Relaxed crystal structures

CsCr(SeO4)2 (P-3), relaxed in r2SCAN:
{"group": "P-3", "cell": {"a": 4.991, "c": 9.089}, "sites": [["Cs", "1a", 0, 0, 0], ["Cr", "1b", 0, 0, 0.5], ["Se", "2d", "1/3", "2/3", 0.3139], ["O", "2d", "1/3", "2/3", 0.1358], ["O", "6g", 0.0368, 0.335, 0.371]]}

KCr3O8 (P-3m1), relaxed in r2SCAN:
{"group": "P-3m1", "cell": {"a": 5.388, "c": 7.141}, "sites": [["K", "1b", 0, 0, 0.5], ["Cr", "1a", 0, 0, 0], ["Cr", "2d", "1/3", "2/3", 0.2359], ["O", "2d", "1/3", "2/3", 0.4595], ["O", "6i", 0.1654, 0.3308, 0.1619]]}

CsCrMo2O8 (P-3m1), relaxed in r2SCAN:
{"group": "P-3m1", "cell": {"a": 5.672, "c": 8.025}, "sites": [["Cs", "1b", 0, 0, 0.5], ["Cr", "1a", 0, 0, 0], ["Mo", "2d", "1/3", "2/3", 0.2099], ["O", "2d", "1/3", "2/3", 0.4248], ["O", "6i", 0.161, 0.322, 0.1425]]}

CrTi2VO8 (Cmmm), relaxed in r2SCAN:
{"group": "Cmmm", "cell": {"a": 6.47, "b": 6.44, "c": 5.818}, "sites": [["Cr", "2a", 0, 0, 0], ["V", "2d", 0, 0, 0.5], ["Ti", "4l", 0, 0.5, 0.2485], ["O", "8o", 0.1917, 0, 0.2643], ["O", "4i", 0, 0.3044, 0], ["O", "4j", 0, 0.3006, 0.5]]}

Ga2CrReO8 (Cmmm), relaxed in r2SCAN:
{"group": "Cmmm", "cell": {"a": 6.69, "b": 6.356, "c": 5.846}, "sites": [["Cr", "2a", 0, 0, 0], ["Re", "2d", 0, 0, 0.5], ["Ga", "4l", 0, 0.5, 0.2405], ["O", "8o", 0.189, 0, 0.2678], ["O", "4i", 0, 0.3017, 0], ["O", "4j", 0, 0.3013, 0.5]]}

La2CrReO8 (P-1), relaxed in r2SCAN:
{"group": "P-1", "cell": {"a": 6.265, "b": 4.864, "c": 5.57, "alpha": 89.86, "beta": 104.42, "gamma": 70.27}, "sites": [["Cr", "1a", 0, 0, 0], ["Re", "1g", 0, 0.5, 0.5], ["La", "2i", 0.4488, 0.2598, 0.2112], ["O", "2i", 0.671, 0.2557, 0.9302], ["O", "2i", 0.7158, 0.4607, 0.4662], ["O", "2i", 0.9021, 0.8148, 0.6925], ["O", "2i", 0.8745, 0.7586, 0.1972]]}

La2CrReO8 (P-1), relaxed in r2SCAN:
{"group": "P-1", "cell": {"a": 6.376, "b": 4.968, "c": 5.416, "alpha": 91.88, "beta": 104.32, "gamma": 73.42}, "sites": [["Cr", "1a", 0, 0, 0], ["Re", "1g", 0, 0.5, 0.5], ["La", "2i", 0.3794, 0.326, 0.1689], ["O", "2i", 0.6717, 0.1753, 0.9606], ["O", "2i", 0.7, 0.5011, 0.4122], ["O", "2i", 0.9153, 0.8275, 0.6747], ["O", "2i", 0.9644, 0.6928, 0.1883]]}

La2CrTcO8 (P-1), relaxed in r2SCAN:
{"group": "P-1", "cell": {"a": 6.37, "b": 5.019, "c": 5.31, "alpha": 91.93, "beta": 104.42, "gamma": 73.56}, "sites": [["Cr", "1a", 0, 0, 0], ["Tc", "1g", 0, 0.5, 0.5], ["La", "2i", 0.3732, 0.3291, 0.1616], ["O", "2i", 0.6738, 0.1583, 0.9641], ["O", "2i", 0.6954, 0.5156, 0.3974], ["O", "2i", 0.922, 0.8242, 0.6795], ["O", "2i", 0.9803, 0.6911, 0.1863]]}

La2CrTcO8 (P-1), relaxed in PBE+U:
{"group": "P-1", "cell": {"a": 6.38, "b": 5.012, "c": 5.485, "alpha": 92.17, "beta": 104.19, "gamma": 72.89}, "sites": [["Cr", "1a", 0, 0, 0], ["Tc", "1g", 0, 0.5, 0.5], ["La", "2i", 0.3772, 0.3295, 0.1709], ["O", "2i", 0.6673, 0.186, 0.9593], ["O", "2i", 0.7029, 0.4923, 0.4188], ["O", "2i", 0.9105, 0.8269, 0.676], ["O", "2i", 0.9558, 0.6957, 0.186]]}

CrTi2VO8 (C2), relaxed in r2SCAN:
{"group": "C2", "cell": {"a": 9.325, "b": 5.348, "c": 5.342, "beta": 89.23}, "sites": [["Cr", "2a", 0, 0, 0], ["Ti", "4c", 0.2374, 0.2367, 0.2434], ["V", "2b", 0, 0.5334, 0.5], ["O", "4c", 0.0239, 0.7412, 0.7434], ["O", "4c", 0.0399, 0.2486, 0.2546], ["O", "4c", 0.2016, 0.4918, 0.5108], ["O", "4c", 0.2097, 0.9932, 0.9886]]}

CsCr3O8 (P-3m1), relaxed in PBE+U:
{"group": "P-3m1", "cell": {"a": 5.477, "c": 8.343}, "sites": [["Cs", "1b", 0, 0, 0.5], ["Cr", "1a", 0, 0, 0], ["Cr", "2d", "1/3", "2/3", 0.2024], ["O", "2d", "1/3", "2/3", 0.3964], ["O", "6i", 0.1667, 0.3334, 0.1402]]}
